Relaxed structures: Sr2Cu2HfSe5

Films of Sr2Cu2HfSe5 with (010) faces were cut to different thicknesses. Each has the bulk's composition, and bare surfaces. Indices refer to the conventional cell of the ordered crystal (C2/m). The in-plane lattice was held at the bulk's, and all atoms relaxed.

The (010) surface of Sr2Cu2HfSe5 (C2/m), 4.0 Å film, relaxed in r2SCAN:
20
Lattice="12.6646 -0.0246 0 -2.6743 9.1744 0 0 0 14.9912" pbc="T T F"
Se 6.833 3.201 5.934
Se 3.158 5.949 5.934
Se -1.337 4.587 6.122
Se 1.074 1.619 6.351
Se 8.917 7.531 6.351
Hf 4.995 4.575 7.083
Cu 11.601 2.548 7.228
Cu -1.61 6.602 7.228
Sr 3.744 0.144 7.291
Sr 6.246 9.006 7.291
Sr 1.251 4.431 7.7
Sr 8.739 4.719 7.7
Cu 6.059 2.002 7.763
Cu 3.931 7.148 7.763
Hf 0 0 7.908
Se 3.921 2.956 8.64
Se 6.069 6.194 8.64
Se 6.332 -0.012 8.87
Se 10.827 1.349 9.057
Se -0.837 7.8 9.057

The (010) surface of Sr2Cu2HfSe5 (C2/m), 4.0 Å film, relaxed in PBEsol:
20
Lattice="12.5336 -0.0002 0 -2.6293 8.9739 0 0 0 14.9912" pbc="T T F"
Se 6.815 3.095 5.9
Se 3.09 5.879 5.9
Se -1.315 4.487 6.083
Se 1.069 1.591 6.422
Se 8.836 7.383 6.422
Hf 4.952 4.487 6.993
Sr 3.725 0.076 7.282
Cu 11.494 2.523 7.254
Cu -1.59 6.451 7.254
Sr 6.179 8.897 7.282
Cu 5.992 1.964 7.737
Sr 1.227 4.411 7.71
Sr 8.677 4.563 7.71
Cu 3.913 7.01 7.737
Hf 0 0 7.998
Se 3.884 2.896 8.569
Se 6.021 6.078 8.569
Se 6.267 0 8.908
Se 10.671 1.392 9.091
Se -0.767 7.582 9.091

The (010) surface of Sr2Cu2HfSe5 (C2/m), 6.0 Å film, relaxed in r2SCAN:
30
Lattice="12.6646 -0.0246 0 -2.6743 9.1744 0 0 0 16.9825" pbc="T T F"
Se 6.469 2.734 6.089
Se 3.521 6.416 6.089
Se -1.337 4.587 6.257
Sr 3.912 0.594 6.542
Se 1.051 1.497 6.518
Se 8.94 7.653 6.518
Sr 6.078 8.555 6.542
Hf 4.995 4.575 6.967
Cu 11.723 2.454 7.145
Cu -1.732 6.696 7.145
Hf 0 0 8.491
Se 6.332 -0.012 8.491
Se 10.098 1.328 8.491
Cu 6.281 2.399 8.491
Se 3.489 3.083 8.491
Sr 9.179 4.373 8.491
Sr 0.812 4.776 8.491
Se 6.502 6.067 8.491
Cu 3.709 6.751 8.491
Se -0.108 7.822 8.491
Cu 11.723 2.454 9.837
Cu -1.732 6.696 9.837
Hf 4.995 4.575 10.015
Sr 3.912 0.594 10.441
Sr 6.078 8.555 10.441
Se 1.051 1.497 10.464
Se 8.94 7.653 10.464
Se -1.337 4.587 10.725
Se 6.469 2.734 10.894
Se 3.521 6.416 10.894

The (010) surface of Sr2Cu2HfSe5 (C2/m), 6.0 Å film, relaxed in PBEsol:
30
Lattice="12.5336 -0.0002 0 -2.6293 8.9739 0 0 0 16.9825" pbc="T T F"
Se 6.451 2.665 6.108
Se 3.454 6.309 6.108
Se -1.315 4.487 6.239
Sr 3.909 0.579 6.548
Se 1.057 1.491 6.536
Se 8.848 7.483 6.536
Sr 5.995 8.394 6.548
Hf 4.952 4.487 6.976
Cu 11.576 2.408 7.164
Cu -1.672 6.566 7.164
Hf 0 0 8.491
Se 6.267 0 8.491
Se 9.958 1.311 8.491
Cu 6.215 2.382 8.491
Se 3.468 2.97 8.491
Sr 9.082 4.338 8.491
Sr 0.822 4.636 8.491
Se 6.436 6.004 8.491
Cu 3.69 6.591 8.491
Se -0.054 7.663 8.491
Cu 11.576 2.408 9.819
Cu -1.672 6.566 9.819
Hf 4.952 4.487 10.007
Sr 3.909 0.579 10.434
Se 1.057 1.491 10.446
Se 8.848 7.483 10.446
Sr 5.995 8.394 10.434
Se -1.315 4.487 10.744
Se 6.451 2.665 10.874
Se 3.454 6.309 10.874

The (010) surface of Sr2Cu2HfSe5 (C2/m), 8.0 Å film, relaxed in r2SCAN:
40
Lattice="12.6646 -0.0246 0 -2.6743 9.1744 0 0 0 18.9737" pbc="T T F"
Se -1.337 4.587 5.84
Se 6.616 2.916 6.16
Se 3.375 6.234 6.16
Se 1.158 1.642 6.4
Se 8.832 7.507 6.4
Cu 11.692 2.482 6.847
Cu -1.701 6.668 6.847
Sr 4.054 0.638 6.901
Sr 5.936 8.512 6.901
Hf 4.995 4.575 7.206
Sr 9.034 4.351 7.842
Sr 0.957 4.799 7.842
Hf 0 0 7.983
Se 10.31 1.361 8.401
Se -0.32 7.789 8.401
Cu 6.31 2.367 8.519
Cu 3.68 6.783 8.519
Se 3.829 3.053 8.803
Se 6.161 6.097 8.803
Se 6.332 -0.012 8.876
Se -1.337 4.587 10.098
Se 1.166 1.522 10.17
Se 8.824 7.628 10.17
Cu 11.35 2.183 10.454
Cu -1.359 6.967 10.454
Se 7.35 3.189 10.573
Se 2.641 5.961 10.573
Hf 4.995 4.575 10.991
Sr 8.626 0.199 11.131
Sr 1.364 8.95 11.131
Hf 0 0 11.768
Cu 5.968 2.068 12.127
Sr 0.941 3.937 12.073
Sr 9.049 5.213 12.073
Cu 4.022 7.082 12.127
Se 3.837 2.933 12.573
Se 6.153 6.217 12.573
Se 11.044 1.634 12.814
Se -1.054 7.515 12.814
Se 6.332 -0.012 13.133

The (010) surface of Sr2Cu2HfSe5 (C2/m), 8.0 Å film, relaxed in PBEsol:
40
Lattice="12.5336 -0.0002 0 -2.6293 8.9739 0 0 0 18.9737" pbc="T T F"
Se -1.315 4.487 5.844
Se 6.559 2.796 6.16
Se 3.345 6.177 6.16
Se 1.171 1.63 6.483
Se 8.733 7.344 6.483
Sr 4.06 0.569 6.929
Cu 11.564 2.447 6.911
Cu -1.659 6.527 6.911
Sr 5.844 8.404 6.929
Hf 4.952 4.487 7.182
Sr 8.926 4.281 7.827
Sr 0.978 4.692 7.827
Hf 0 0 8.064
Se 10.179 1.355 8.457
Cu 6.229 2.333 8.509
Cu 3.675 6.641 8.509
Se -0.275 7.618 8.457
Se 3.774 2.975 8.78
Se 6.13 5.998 8.78
Se 6.267 0 8.974
Se -1.315 4.487 9.999
Se 1.178 1.512 10.194
Se 8.726 7.462 10.194
Cu 11.257 2.154 10.464
Se 7.307 3.131 10.516
Se 2.598 5.842 10.516
Cu -1.352 6.82 10.464
Hf 4.952 4.487 10.909
Sr 8.559 0.205 11.147
Sr 1.345 8.768 11.147
Hf 0 0 11.791
Sr 0.892 3.917 12.045
Sr 9.013 5.056 12.045
Cu 5.922 2.04 12.063
Cu 3.982 6.934 12.063
Se 3.781 2.857 12.49
Se 6.123 6.117 12.49
Se 10.927 1.69 12.814
Se -1.022 7.283 12.814
Se 6.267 0 13.13
